Relaxed structures: Fm-3m Al(100) on Pa-3 ZnSe2(100)

5 cells of Al(100) on 1 of ZnSe2(100), with [031] along [010]; the film is strained by −0.1% and −0.1% in the plane and +0.3% along its normal. The learned potential PET-MAD placed the film on the substrate, for up to three pairs of terminations. DFT then relaxed up to 6 Å on each side of the interface, with the rest of the substrate held and the rest of the film rigid, and the same atoms of each slab alone.

The interface (Al30Se32Zn16), relaxed in r2SCAN+rVV10:
78
Lattice="6.2798 0 0 0 6.2798 0 0 0 50.4" pbc="T T F"
Se 5.584 0.822 7.236
Se 3.84 3.956 7.233
Zn 3.36 0.041 8.198
Zn 6.068 3.19 8.204
Se 2.442 2.524 8.523
Se 0.701 5.669 8.525
Se 5.577 2.444 10.513
Se 3.848 5.583 10.514
Zn 3.076 3.109 11.03
Zn 0.075 6.248 11.032
Se 2.453 0.691 11.815
Se 0.694 3.829 11.816
Se 5.596 0.683 13.57
Se 3.823 3.823 13.57
Zn 3.14 0 14.253
Zn 0 3.14 14.253
Se 2.457 2.457 14.936
Se 0.683 5.596 14.936
Se 5.596 2.457 16.71
Se 3.823 5.596 16.71
Zn 0 0 17.393
Zn 3.14 3.14 17.393
Se 2.457 0.683 18.076
Se 0.683 3.823 18.076
Se 5.596 0.683 19.85
Se 3.823 3.823 19.85
Zn 3.14 0 20.533
Zn 0 3.14 20.533
Se 2.457 2.457 21.216
Se 0.683 5.596 21.216
Se 5.596 2.457 22.99
Se 3.823 5.596 22.99
Zn 0 0 23.673
Zn 3.14 3.14 23.673
Se 2.457 0.683 24.356
Se 0.683 3.823 24.356
Se 5.579 0.728 26.088
Se 3.849 3.865 26.081
Zn 3.199 0.006 26.916
Zn 6.235 3.152 26.915
Se 2.489 2.499 27.45
Se 0.655 5.642 27.459
Zn 3.768 3.488 29.3
Zn 5.689 0.336 29.357
Se 3.451 5.836 29.443
Se 5.99 2.691 29.456
Se 2.589 2.628 31.492
Se 0.596 5.653 31.462
Al 0.355 3.458 33.09
Al 2.864 4.651 33.14
Al 1.609 0.91 33.168
Al 4.292 2.171 33.184
Al 5.182 5.948 33.179
Al 4.743 4.059 35.112
Al 0.959 5.287 35.132
Al 3.443 0.349 35.173
Al 6.053 1.491 35.165
Al 2.25 2.819 35.154
Al 1.603 0.921 37.147
Al 4.123 2.177 37.141
Al 0.352 3.454 37.11
Al 2.862 4.672 37.111
Al 5.374 5.949 37.14
Al 3.491 0.295 39.124
Al 6.003 1.551 39.124
Al 2.235 2.807 39.124
Al 4.747 4.063 39.124
Al 0.979 5.319 39.124
Al 1.605 0.922 41.139
Al 4.116 2.178 41.139
Al 0.348 3.434 41.139
Al 2.861 4.69 41.139
Al 5.372 5.946 41.139
Al 3.489 0.293 43.171
Al 6.001 1.549 43.171
Al 2.233 2.805 43.171
Al 4.745 4.061 43.171
Al 0.977 5.317 43.171

The strained slab of Fm-3m Al(100) alone (Al30), relaxed in r2SCAN+rVV10:
30
Lattice="6.2798 0 0 0 6.2798 0 0 0 24" pbc="T T F"
Al 1.623 0.935 7.073
Al 4.135 2.191 7.073
Al 0.367 3.447 7.073
Al 2.879 4.703 7.073
Al 5.391 5.959 7.073
Al 3.507 0.307 9.075
Al 6.019 1.563 9.075
Al 2.251 2.819 9.075
Al 4.763 4.075 9.075
Al 0.995 5.331 9.075
Al 1.623 0.935 11.048
Al 4.135 2.191 11.048
Al 0.367 3.447 11.048
Al 2.879 4.703 11.048
Al 5.391 5.959 11.048
Al 3.507 0.307 13.011
Al 6.019 1.563 13.011
Al 2.251 2.819 13.011
Al 4.763 4.075 13.011
Al 0.995 5.331 13.011
Al 1.621 0.934 15.027
Al 4.133 2.19 15.027
Al 0.365 3.446 15.027
Al 2.877 4.702 15.027
Al 5.388 5.958 15.027
Al 3.505 0.305 17.058
Al 6.017 1.561 17.058
Al 2.249 2.817 17.058
Al 4.761 4.073 17.058
Al 0.993 5.329 17.058
